Relaxed surfaces of Cd5F2O11H7Mn (P3m1)

Miller indices refer to the conventional cell with roughly a = 6.9 Å, c = 8.4 Å. A slab's termination, or an adsorbate's site, needn't be the most stable one. Unless it was free, the lattice is the bulk crystal's, which may come from another functional.

A (0001) slab (10 Cd, 4 F, 14 H, 2 Mn and 22 O atoms), relaxed in r2SCAN+rVV10 with the first 27 atoms held:
52
Lattice="6.8874 0 0 -3.4437 5.9647 0 0 0 32.0997" pbc="T T F"
F 0 3.976 12.176
O 1.785 1.031 12.494
O 5.103 1.031 12.494
O 3.444 3.904 12.494
H 2.193 1.266 13.336
H 4.695 1.266 13.336
H 3.444 3.433 13.336
Cd 0 0 13.42
O 0 2.46 14.396
O -1.313 4.734 14.396
O 1.313 4.734 14.396
Mn 0 3.976 14.87
F 0 0 15.6
O 0 3.976 16.5
H 3.444 1.988 17.541
H 0 2.603 17.595
H -1.19 4.663 17.595
H 1.19 4.663 17.595
Cd 0 0 17.745
O 0 2.061 18.408
O -1.658 4.934 18.408
O 1.658 4.934 18.408
O 3.444 1.988 18.502
Cd 3.444 0.022 19.628
Cd 1.741 2.971 19.628
Cd 5.146 2.971 19.628
F 0 3.976 20.586
F 0 0 7.426
H 3.444 1.988 9.137
H 0 2.485 9.09
H -1.292 4.722 9.09
H 1.292 4.722 9.09
Cd 0 0 9.458
O 0 2.123 9.985
O -1.605 4.903 9.985
O 1.605 4.903 9.985
O 3.444 1.988 10.099
Cd 3.444 0.023 11.218
Cd 1.742 2.971 11.218
Cd 5.146 2.971 11.218
O 1.792 1.034 20.895
O 5.096 1.034 20.895
O 3.444 3.896 20.895
Cd 0 0 21.693
H 2.176 1.256 21.753
H 4.711 1.256 21.753
H 3.444 3.452 21.753
O 0 2.435 22.842
O -1.335 4.747 22.842
O 1.335 4.747 22.842
Mn 0 3.976 23.336
O 0 3.976 24.902

A (11-20) slab (15 Cd, 6 F, 21 H, 3 Mn and 33 O atoms), relaxed in r2SCAN+rVV10 with the first 32 atoms held:
78
Lattice="8.41 0 0 0 11.9294 0 0 0 25.6528" pbc="T T F"
O 1.299 4.934 11.042
O 7.214 6.995 11.041
Cd 0.023 2.993 11.085
Cd 0.023 8.958 11.124
O 7.214 1.031 11.168
O 1.299 10.899 11.168
O 3.201 1.23 11.513
H 6.4 1.301 11.637
H 2.142 10.663 11.575
F 0.981 1.988 12.826
Mn 3.675 1.988 12.826
O 5.305 1.988 12.826
H 6.4 3.362 12.826
O 3.201 3.504 12.826
O 7.214 3.903 12.826
Cd 2.225 5.965 12.826
F 4.405 5.965 12.826
Cd 6.55 5.965 12.826
O 1.299 8.026 12.826
H 2.142 8.497 12.826
H 6.346 9.941 12.826
O 7.307 9.941 12.826
Cd 0.023 11.907 12.826
H 6.4 1.301 14.016
O 3.201 1.23 14.139
H 2.142 10.663 14.077
O 7.214 1.031 14.485
Cd 0.023 8.958 14.529
O 1.299 10.899 14.485
Cd 0.023 2.993 14.567
O 1.299 4.934 14.611
O 7.214 6.995 14.612
H 7.83 7.228 7.099
H 2.786 10.922 7.38
O 0.262 7.191 7.562
O 1.907 11.008 7.767
Cd 1.148 9.061 8.042
O 3.489 8.658 8.137
O 5.945 7.932 8.552
H 0.896 2.449 8.697
H 7.05 9.27 8.832
F 4.46 0.273 9.07
H 6.546 4.142 9.215
O 7.659 9.949 9.185
O 7.497 4.098 9.344
Mn 4.565 8.322 9.269
Cd 0.118 5.995 9.413
Cd 2.258 0.311 9.54
O 1.388 2.242 9.499
Cd 6.298 11.505 9.815
F 1.453 7.831 9.898
O 4.105 7.105 10.155
O 4.838 9.609 10.217
H 2.072 4.525 10.626
H 6.396 7.144 10.55
H 2.072 4.525 15.027
H 6.396 7.144 15.103
O 4.838 9.609 15.435
O 4.105 7.105 15.498
F 1.453 7.831 15.755
Cd 6.298 11.505 15.837
Cd 2.258 0.311 16.113
O 1.388 2.242 16.154
Cd 0.118 5.995 16.239
O 7.497 4.098 16.308
H 6.546 4.142 16.437
Mn 4.565 8.322 16.384
O 7.659 9.949 16.468
F 4.46 0.273 16.583
H 7.05 9.27 16.821
H 0.896 2.449 16.956
O 5.945 7.932 17.101
O 3.489 8.658 17.515
Cd 1.148 9.061 17.611
O 1.907 11.008 17.886
O 0.262 7.191 18.091
H 2.786 10.922 18.273
H 7.83 7.228 18.554

A (11-21) slab (20 Cd, 8 F, 28 H, 4 Mn and 44 O atoms), relaxed in r2SCAN+rVV10 with the first 42 atoms held:
104
Lattice="10.8704 0 0 4.3246 9.9731 0 0 0 27.5013" pbc="T T F"
O 12.087 9.166 11.46
O 10.333 3.839 11.592
O 4.45 4.153 11.578
H 3.524 3.869 11.703
Mn 11.532 2.812 11.772
Cd 7.603 1.436 11.999
Cd 4.343 6.431 11.963
F 9.915 6.507 12.048
H 5.189 9.026 12.348
O 1.922 3.64 12.389
O 4.279 8.71 12.406
O 7.512 3.698 12.523
H 4.91 0.844 12.784
O 11.165 1.665 12.807
H 12.886 5.345 12.804
Cd 11.574 7.597 12.861
O 5.653 1.332 13.148
O 13.219 6.21 13.112
H 8.163 3.844 13.22
Cd 5.446 3.548 13.575
O 7.633 6.481 13.564
H 2.77 3.375 13.905
F 5.084 5.715 13.938
O 8.563 0.951 14.058
H 8.956 1.772 14.377
Cd 14.734 9.671 14.409
O 3.399 3.464 14.647
O 5.969 8.11 14.779
O 10.956 8.424 14.765
H 10.03 8.14 14.89
Mn 7.168 7.083 14.958
Cd 6.524 0.728 15.15
F 1.226 0.805 15.235
Cd 3.239 5.707 15.186
H 7.371 3.323 15.535
O 6.461 3.008 15.593
O 8.429 7.91 15.576
O 14.018 7.968 15.71
Cd 2.886 1.894 16.048
H 11.416 5.115 15.97
O 6.801 5.935 15.994
H 8.523 9.615 15.991
H 11.056 3.144 7.28
H 5.46 4.979 7.483
O 10.863 2.252 7.588
H 13.512 9.875 7.688
O 3.763 0.245 8.245
Cd 1.782 1.41 8.389
O 5.845 5.115 8.354
O 8.79 0.153 8.526
F 3.335 2.954 8.556
H 7.749 4.67 8.678
O 8.048 7.647 8.751
Cd 8.953 2.303 8.854
Cd 5.767 7.166 9.062
O 8.524 4.388 9.191
Mn 8.577 9.074 9.268
O 5.424 9.381 9.311
O 10.159 9.076 9.35
H 6.51 1.112 9.463
H 3.008 6.506 9.461
Cd 5.16 3.424 9.643
O 6.735 1.961 9.873
O 3.668 7.063 9.885
H 6 9.491 10.084
Cd 14.108 9.256 10.317
O 1.172 2.19 10.397
H 11.459 9.062 10.725
O 7.957 9.36 10.713
F 9.501 1.453 10.857
O 6.508 6.612 11.085
Cd 8.357 5.277 11.164
H 6.893 7.343 11.587
O 4.524 0.507 16.301
O 12.151 5.599 16.358
O 9.647 1.413 16.519
H 3.627 8.069 16.544
Cd 11.969 7.822 16.782
O 9.555 4.013 16.873
H 9.247 7.804 17.035
F 7.245 0.036 17.221
O 4.147 5.215 17.273
Cd 5.993 4.083 17.474
Mn 9.48 2.553 17.602
H 4.318 6.087 17.658
O 9.816 7.77 17.833
O 2.315 2.733 17.966
H 1.39 2.476 18.14
Cd 5.361 0.031 18.337
O 8.072 2.438 18.315
O 13.367 7.275 18.419
Cd 13.003 5.063 18.477
Cd 9.404 5.727 18.461
O 10.621 2.432 18.709
F 7.354 5.239 18.723
O 5.47 2.328 18.792
H 13.216 7.689 19.272
H 6.247 2.381 19.363
O 11.087 5.212 19.604
Cd 3.489 2.281 19.809
O 3.992 0.227 20.022
H 10.969 4.398 20.101
H 7.621 9.542 20.104
F 2.982 4.187 20.411

A (10-10) slab (10 Cd, 4 F, 14 H, 2 Mn and 22 O atoms), relaxed in r2SCAN+rVV10 with the first 22 atoms held:
52
Lattice="6.8874 0 0 0 8.41 0 0 0 27.8254" pbc="T T F"
O 1.658 7.214 12.197
O 5.229 7.214 12.197
O 1.313 3.201 12.397
O 5.574 3.201 12.397
H 1.19 6.4 12.468
H 5.698 6.4 12.468
F 0 0.981 13.155
O 3.444 1.299 13.227
Mn 0 3.675 13.155
O 0 5.305 13.155
H 3.444 2.142 13.698
Cd 1.741 0.023 14.16
Cd 5.146 0.023 14.16
H 0 6.4 14.528
O 0 3.201 14.671
H 3.444 6.346 15.143
O 0 7.214 15.07
O 3.444 7.307 15.143
H 2.193 2.142 15.865
H 4.695 2.142 15.865
O 1.785 1.299 16.101
O 5.103 1.299 16.101
H 0 1.29 6.519
F 3.444 0.59 7.046
O 0 1.002 7.434
Cd 1.754 0.017 8.276
Cd 5.133 0.017 8.276
H 3.444 6.214 8.646
O 3.444 7.073 9.085
O 0 7.278 9.21
H 0 6.332 9.385
H 1.262 2.124 9.832
H 5.626 2.124 9.832
O 1.713 1.327 10.136
O 5.174 1.327 10.136
F 3.444 4.367 10.655
Cd 0 0.064 11.161
Cd 3.444 6.474 11.235
Cd 3.444 2.258 11.263
O 3.444 3.694 16.3
Cd 0 2.334 17.024
F 0 4.466 17.125
Cd 3.444 0.021 17.173
Cd 0 6.65 17.215
Mn 3.444 3.61 17.913
O 1.774 7.418 18.13
O 5.114 7.418 18.13
O 2.133 2.811 18.37
O 4.754 2.811 18.37
O 3.444 5.067 18.536
H 2.16 6.697 18.644
H 4.728 6.697 18.644

A (11-22) slab (20 Cd, 8 F, 28 H, 4 Mn and 44 O atoms), relaxed in r2SCAN+rVV10 with the first 44 atoms held:
104
Lattice="10.8704 0 0 0 11.9294 0 0 0 26.0869" pbc="T T F"
O 10.611 7.953 10.904
O 5.33 8.026 11.03
O 7.633 1.23 11.22
Cd 3.264 8.958 11.539
Cd 3.239 2.993 11.569
H 0.546 3.976 11.564
Cd 6.046 5.965 11.617
H 5.981 8.497 11.564
H 0.588 9.327 11.598
Cd 0.704 0 11.693
O 1.217 9.868 12.113
O 6.801 3.504 12.235
O 1.29 3.976 12.173
O 4.279 10.899 12.314
O 4.199 4.934 12.411
Mn 7.168 1.988 12.536
H 10.704 7.266 12.519
H 5.189 10.663 12.532
Cd 2.161 5.943 12.886
F 7.733 5.965 12.998
O 5.969 1.23 13.251
H 10.03 1.301 13.342
H 4.592 4.699 13.261
O 0.166 6.995 13.397
O 0.086 1.031 13.495
F 2.902 7.953 13.493
O 8.429 1.988 13.568
O 3.148 2.061 13.695
O 5.451 7.195 13.884
H 3.8 2.532 14.228
Cd 1.082 2.993 14.204
Cd 1.058 8.958 14.233
H 9.234 9.941 14.228
Cd 3.864 0 14.281
H 9.276 3.362 14.262
Cd 9.392 5.965 14.357
O 9.906 3.903 14.778
O 9.978 9.941 14.837
O 4.619 9.469 14.9
O 2.097 4.934 14.978
O 2.017 10.899 15.076
H 8.523 1.301 15.183
H 3.007 4.699 15.196
Mn 4.986 7.953 15.2
H 4.616 7.503 7.064
H 5.129 0.59 7.591
F 2.256 5.314 7.848
O 5.041 7.32 7.906
O 7.751 2.369 8.414
O 5.47 0.785 8.467
H 8.469 2.953 8.675
H 2.882 3.749 8.722
H 2.901 9.966 8.867
Cd 5.693 2.976 9.01
H 6.52 5.653 9.017
Cd 5.621 8.989 9.011
O 8.998 8.982 9.098
Cd 7.923 0.38 9.186
Cd 3.768 5.912 9.163
O 3.567 3.573 9.396
O 3.632 9.967 9.493
O 5.926 5.136 9.576
H 2.041 1.327 9.827
O 6.692 10.638 9.886
F 9.949 0.053 10.151
O 8.293 6.811 10.302
Cd 4.418 11.915 10.262
H 1.676 7.012 10.362
Mn 9.063 8.194 10.465
H 7.241 10.227 10.579
O 2.361 0.985 10.67
O 2.548 6.916 10.77
F 5.124 1.964 10.943
O 8.316 9.066 11.587
O 4.624 3.902 15.52
Cd 0.003 11.893 15.581
F 5.345 0.291 15.834
O 3.771 7.204 15.929
H 2.26 10.683 15.986
O 8.793 1.05 16.088
H 7.828 7.136 16.132
O 8.778 6.92 16.22
O 6.23 7.932 16.223
F 0.718 2.002 16.258
O 0.926 8.061 16.388
Cd 7.2 11.631 16.584
Cd 9.758 3.034 16.842
Cd 1.808 6.134 16.755
H 1.329 8.731 16.958
Cd 9.685 8.972 16.972
Mn 4.342 3.601 17.077
O 3.54 2.254 17.193
H 7.021 9.201 17.273
O 0.204 10.654 17.403
O 7.7 9.859 17.496
O 0.241 4.839 17.684
O 3.451 4.809 17.695
O 5.718 3.479 17.863
H 7.493 3.781 18.136
Cd 9.161 5.897 18.189
O 8.444 3.916 18.284
H 0.153 11.053 18.275
H 0.693 4.446 18.44
F 9.739 7.753 18.881
